Relaxed structures: Fm-3m MgO(100) on P213 ZrOS(100)

4 cells of MgO(100) on 1 of ZrOS(100), with [01-1] along [010]; the film is strained by −3.5% and −3.5% in the plane and +2.3% along its normal. The learned potential PET-MAD placed the film on the substrate, for up to three pairs of terminations. DFT then relaxed up to 6 Å on each side of the interface, with the rest of the substrate held and the rest of the film rigid, and the same atoms of each slab alone.

The interface (36 Mg, 50 O, 14 S and 14 Zr atoms), relaxed in r2SCAN+rVV10:
114
Lattice="5.708 0 0 0 5.708 0 0 0 51.2" pbc="T T F"
O 0.837 0.576 6.676
Zr 4.854 1.415 6.844
S 3.427 5.129 6.774
O 3.295 2.33 7.825
S 0.43 3.29 7.781
Zr 1.885 0.961 8.314
Zr 3.895 3.849 9.089
S 5.213 0.503 9.539
O 2.337 5.128 9.614
S 2.393 2.365 10.635
O 5.17 3.416 10.683
Zr 1.05 4.66 11.152
Zr 4.686 1.832 11.94
O 0.54 0.54 12.423
S 3.327 5.235 12.49
S 0.473 3.327 13.436
O 3.394 2.314 13.503
Zr 1.832 1.022 13.985
Zr 3.876 3.876 14.794
S 5.235 0.473 15.344
O 2.314 5.168 15.277
S 2.381 2.381 16.29
O 5.168 3.394 16.357
Zr 1.022 4.686 16.839
Zr 4.686 1.832 17.648
O 0.54 0.54 18.131
S 3.327 5.235 18.198
S 0.473 3.327 19.144
O 3.394 2.314 19.211
Zr 1.832 1.022 19.693
Zr 3.895 3.886 20.501
S 5.237 0.488 21.025
O 2.321 5.159 20.967
S 2.372 2.373 22.05
O 5.18 3.423 22.055
Zr 1.031 4.714 22.538
Zr 4.687 1.903 23.382
O 0.414 0.521 23.82
S 3.296 5.248 23.924
S 0.57 3.39 24.829
Zr 1.951 1.306 24.937
O 3.604 2.345 25.042
O 1.984 1.105 26.997
Mg 3.559 2.652 27.142
O 4.897 1.159 27.525
Mg 0.588 2.641 27.49
Mg 0.583 5.39 27.541
Mg 3.498 5.415 27.495
O 2.072 4.003 27.569
O 4.89 4.027 27.604
Mg 4.887 1.178 29.628
O 0.638 2.57 29.65
Mg 2.068 3.999 29.635
O 3.462 2.57 29.73
Mg 4.882 4.002 29.659
O 0.639 5.462 29.654
O 3.455 5.468 29.659
Mg 2.057 1.174 29.806
O 4.906 1.161 31.836
Mg 0.616 2.595 31.835
Mg 3.48 2.594 31.834
O 2.045 4.021 31.833
O 4.904 4.021 31.82
Mg 0.616 5.441 31.829
Mg 3.479 5.442 31.834
O 2.044 1.162 31.856
Mg 2.048 1.166 33.985
Mg 4.902 1.166 33.985
O 0.621 2.593 33.985
O 3.475 2.593 33.985
Mg 2.048 4.02 33.985
Mg 4.902 4.02 33.985
O 0.621 5.447 33.985
O 3.475 5.447 33.985
O 2.048 1.166 36.125
O 4.902 1.166 36.125
Mg 0.621 2.593 36.125
Mg 3.475 2.593 36.125
O 2.048 4.02 36.125
O 4.902 4.02 36.125
Mg 0.621 5.447 36.125
Mg 3.475 5.447 36.125
Mg 2.048 1.166 38.266
Mg 4.902 1.166 38.266
O 0.621 2.593 38.266
O 3.475 2.593 38.266
Mg 2.048 4.02 38.266
Mg 4.902 4.02 38.266
O 0.621 5.447 38.266
O 3.475 5.447 38.266
O 2.047 1.166 40.389
O 4.901 1.166 40.389
Mg 0.62 2.593 40.41
Mg 3.474 2.593 40.41
O 2.047 4.02 40.389
O 4.901 4.02 40.389
Mg 0.62 5.447 40.41
Mg 3.474 5.447 40.41
Mg 2.046 1.165 42.545
Mg 4.9 1.165 42.545
O 0.619 2.592 42.525
O 3.473 2.592 42.525
Mg 2.046 4.019 42.545
Mg 4.9 4.019 42.545
O 0.619 5.446 42.525
O 3.473 5.446 42.525
O 2.046 1.166 44.687
O 4.9 1.166 44.687
Mg 0.618 2.593 44.679
Mg 3.472 2.593 44.679
O 2.046 4.02 44.687
O 4.9 4.02 44.687
Mg 0.618 5.447 44.679
Mg 3.472 5.447 44.679

The strained slab of Fm-3m MgO(100) alone (36 Mg and 36 O atoms), relaxed in r2SCAN+rVV10:
72
Lattice="5.708 0 0 0 5.708 0 0 0 30.24" pbc="T T F"
O 2.061 1.225 6.511
O 4.915 1.225 6.511
Mg 0.634 2.652 6.547
Mg 3.488 2.652 6.547
O 2.061 4.079 6.511
O 4.915 4.079 6.511
Mg 0.634 5.506 6.547
Mg 3.488 5.506 6.547
Mg 2.061 1.225 8.679
Mg 4.915 1.225 8.679
O 0.634 2.652 8.685
O 3.488 2.652 8.685
Mg 2.061 4.079 8.679
Mg 4.915 4.079 8.679
O 0.634 5.506 8.685
O 3.488 5.506 8.685
O 2.061 1.225 10.832
O 4.915 1.225 10.832
Mg 0.634 2.652 10.831
Mg 3.488 2.652 10.831
O 2.061 4.079 10.832
O 4.915 4.079 10.832
Mg 0.634 5.506 10.831
Mg 3.488 5.506 10.831
Mg 2.061 1.225 12.98
Mg 4.915 1.225 12.98
O 0.634 2.652 12.98
O 3.488 2.652 12.98
Mg 2.061 4.079 12.98
Mg 4.915 4.079 12.98
O 0.634 5.506 12.98
O 3.488 5.506 12.98
O 2.061 1.225 15.12
O 4.915 1.225 15.12
Mg 0.634 2.652 15.12
Mg 3.488 2.652 15.12
O 2.061 4.079 15.12
O 4.915 4.079 15.12
Mg 0.634 5.506 15.12
Mg 3.488 5.506 15.12
Mg 2.061 1.225 17.26
Mg 4.915 1.225 17.26
O 0.634 2.652 17.26
O 3.488 2.652 17.26
Mg 2.061 4.079 17.26
Mg 4.915 4.079 17.26
O 0.634 5.506 17.26
O 3.488 5.506 17.26
O 2.06 1.225 19.383
O 4.914 1.225 19.383
Mg 0.633 2.652 19.404
Mg 3.487 2.652 19.404
O 2.06 4.079 19.383
O 4.914 4.079 19.383
Mg 0.633 5.506 19.404
Mg 3.487 5.506 19.404
Mg 2.059 1.225 21.54
Mg 4.913 1.225 21.54
O 0.632 2.651 21.52
O 3.486 2.651 21.52
Mg 2.059 4.079 21.54
Mg 4.913 4.079 21.54
O 0.632 5.505 21.52
O 3.486 5.505 21.52
O 2.059 1.225 23.682
O 4.913 1.225 23.682
Mg 0.632 2.652 23.674
Mg 3.486 2.652 23.674
O 2.059 4.079 23.682
O 4.913 4.079 23.682
Mg 0.632 5.506 23.674
Mg 3.486 5.506 23.674

The interface (36 Mg, 50 O, 14 S and 14 Zr atoms), relaxed in r2SCAN+rVV10:
114
Lattice="5.708 0 0 0 5.708 0 0 0 51.84" pbc="T T F"
S 2.578 2.355 6.687
O 5.412 3.293 6.845
Zr 1.189 4.28 7.53
Zr 4.662 1.896 8.078
O 0.548 0.471 8.349
S 3.433 5.222 8.6
O 3.439 2.306 9.698
S 0.511 3.268 9.688
Zr 1.829 0.99 9.983
Zr 3.849 3.899 10.96
S 5.26 0.463 11.439
O 2.299 5.192 11.364
S 2.381 2.381 12.407
O 5.168 3.394 12.474
Zr 1.022 4.686 12.956
Zr 4.686 1.832 13.765
O 0.54 0.54 14.248
S 3.327 5.235 14.315
O 3.394 2.314 15.328
S 0.473 3.327 15.261
Zr 1.832 1.022 15.81
Zr 3.876 3.876 16.619
O 2.314 5.168 17.102
S 5.235 0.473 17.169
S 2.381 2.381 18.115
O 5.168 3.394 18.182
Zr 1.022 4.686 18.664
Zr 4.686 1.832 19.474
O 0.54 0.54 19.956
S 3.327 5.235 20.023
S 0.451 3.32 20.994
O 3.403 2.338 21.073
Zr 1.844 1.04 21.476
Zr 3.89 3.844 22.439
O 2.274 5.124 22.67
S 5.205 0.448 22.785
S 2.319 2.33 23.875
O 5.194 3.299 24.095
Zr 1.011 4.732 24.251
Zr 4.555 1.56 25.145
S 3.171 5.14 25.501
O 0.308 0.312 25.65
O 4.52 2.012 27.219
Mg 0.317 0.447 27.711
Mg 3.09 3.433 27.839
Mg 3.08 0.466 27.912
O 1.683 1.946 27.982
Mg 0.265 3.378 28.054
O 1.665 4.768 28.099
O 4.568 4.801 28.108
O 3.132 0.537 30.137
Mg 1.691 1.929 30.106
Mg 1.686 4.799 30.136
Mg 4.545 4.805 30.13
O 0.247 0.538 30.194
O 0.24 3.332 30.156
O 3.135 3.34 30.154
Mg 4.539 1.929 30.336
Mg 0.27 0.508 32.326
Mg 3.107 0.507 32.335
O 1.691 1.94 32.335
Mg 0.268 3.369 32.331
Mg 3.108 3.371 32.325
O 1.689 4.791 32.312
O 4.541 4.793 32.326
O 4.54 1.939 32.361
O 0.261 0.513 34.479
O 3.115 0.513 34.479
Mg 1.688 1.94 34.479
Mg 4.542 1.94 34.479
O 0.261 3.367 34.479
O 3.115 3.367 34.479
Mg 1.688 4.794 34.479
Mg 4.542 4.794 34.479
Mg 0.261 0.513 36.619
Mg 3.115 0.513 36.619
O 1.688 1.94 36.619
O 4.542 1.94 36.619
Mg 0.261 3.367 36.619
Mg 3.115 3.367 36.619
O 1.688 4.794 36.619
O 4.542 4.794 36.619
O 0.261 0.513 38.76
O 3.115 0.513 38.76
Mg 1.688 1.94 38.76
Mg 4.542 1.94 38.76
O 0.261 3.367 38.76
O 3.115 3.367 38.76
Mg 1.688 4.794 38.76
Mg 4.542 4.794 38.76
Mg 0.26 0.512 40.904
Mg 3.114 0.512 40.904
O 1.686 1.94 40.883
O 4.54 1.94 40.883
Mg 0.26 3.367 40.904
Mg 3.114 3.367 40.904
O 1.686 4.794 40.883
O 4.54 4.794 40.883
O 0.258 0.512 43.019
O 3.112 0.512 43.019
Mg 1.685 1.939 43.039
Mg 4.539 1.939 43.039
O 0.258 3.366 43.019
O 3.112 3.366 43.019
Mg 1.685 4.793 43.039
Mg 4.539 4.793 43.039
Mg 0.258 0.512 45.173
Mg 3.112 0.512 45.173
O 1.685 1.94 45.182
O 4.539 1.94 45.182
Mg 0.258 3.366 45.173
Mg 3.112 3.366 45.173
O 1.685 4.794 45.182
O 4.539 4.794 45.182

The interface (36 Mg, 50 O, 14 S and 14 Zr atoms), relaxed in r2SCAN+rVV10:
114
Lattice="5.708 0 0 0 5.708 0 0 0 53.76" pbc="T T F"
S 5.55 0.614 6.618
O 5.296 3.346 7.636
Zr 0.767 4.808 8.169
Zr 4.797 1.88 8.796
S 3.228 5.301 9.149
O 0.475 0.588 9.525
O 3.336 2.386 10.268
S 0.463 3.357 10.429
Zr 1.879 1.055 10.921
Zr 3.884 3.859 11.662
O 2.33 5.158 12.145
S 5.209 0.477 12.262
S 2.381 2.381 13.178
O 5.168 3.394 13.245
Zr 1.022 4.686 13.728
Zr 4.686 1.832 14.537
O 0.54 0.54 15.019
S 3.327 5.235 15.086
S 0.473 3.327 16.032
O 3.394 2.314 16.099
Zr 1.832 1.022 16.582
Zr 3.876 3.876 17.391
S 5.235 0.473 17.941
O 2.314 5.168 17.873
S 2.381 2.381 18.886
O 5.168 3.394 18.953
Zr 1.022 4.686 19.436
Zr 4.686 1.832 20.245
O 0.54 0.54 20.727
S 3.327 5.235 20.794
S 0.492 3.329 21.71
O 3.371 2.314 21.818
Zr 1.824 1.01 22.307
Zr 3.831 3.911 23.057
S 5.231 0.505 23.54
O 2.357 5.233 23.683
O 5.244 3.427 24.438
S 2.481 2.44 24.803
Zr 0.901 4.739 25.175
Zr 4.915 1.959 25.818
O 0.404 0.516 26.334
S 0.163 3.509 27.296
Mg 0.351 0.481 30.036
O 1.78 1.907 30.022
O 4.62 1.903 29.986
Mg 0.352 3.337 30.015
O 1.781 4.769 30.026
O 4.624 4.769 30.033
Mg 3.198 0.481 30.081
Mg 3.2 3.34 30.058
O 0.346 0.486 32.185
O 3.202 0.486 32.193
Mg 1.771 1.913 32.181
Mg 4.631 1.912 32.186
O 0.346 3.336 32.181
O 3.203 3.336 32.187
Mg 1.771 4.764 32.181
Mg 4.631 4.764 32.182
Mg 0.347 0.485 34.334
Mg 3.201 0.485 34.334
O 1.773 1.912 34.333
O 4.628 1.912 34.334
Mg 0.347 3.339 34.334
Mg 3.201 3.339 34.334
O 1.773 4.765 34.332
O 4.628 4.765 34.333
O 0.347 0.484 36.483
O 3.201 0.484 36.483
Mg 1.774 1.912 36.483
Mg 4.628 1.912 36.483
O 0.347 3.338 36.483
O 3.201 3.338 36.483
Mg 1.774 4.766 36.483
Mg 4.628 4.766 36.483
Mg 0.347 0.484 38.623
Mg 3.201 0.484 38.623
O 1.774 1.912 38.623
O 4.628 1.912 38.623
Mg 0.347 3.338 38.623
Mg 3.201 3.338 38.623
O 1.774 4.766 38.623
O 4.628 4.766 38.623
O 0.347 0.484 40.764
O 3.201 0.484 40.764
Mg 1.774 1.912 40.764
Mg 4.628 1.912 40.764
O 0.347 3.338 40.764
O 3.201 3.338 40.764
Mg 1.774 4.766 40.764
Mg 4.628 4.766 40.764
Mg 0.345 0.484 42.908
Mg 3.199 0.484 42.908
O 1.772 1.911 42.886
O 4.626 1.911 42.886
Mg 0.345 3.338 42.908
Mg 3.199 3.338 42.908
O 1.772 4.765 42.886
O 4.626 4.765 42.886
O 0.344 0.484 45.023
O 3.198 0.484 45.023
Mg 1.771 1.911 45.043
Mg 4.625 1.911 45.043
O 0.344 3.338 45.023
O 3.198 3.338 45.023
Mg 1.771 4.765 45.043
Mg 4.625 4.765 45.043
Mg 0.344 0.484 47.177
Mg 3.198 0.484 47.177
O 1.771 1.911 47.185
O 4.625 1.911 47.185
Mg 0.344 3.338 47.177
Mg 3.198 3.338 47.177
O 1.771 4.765 47.185
O 4.625 4.765 47.185
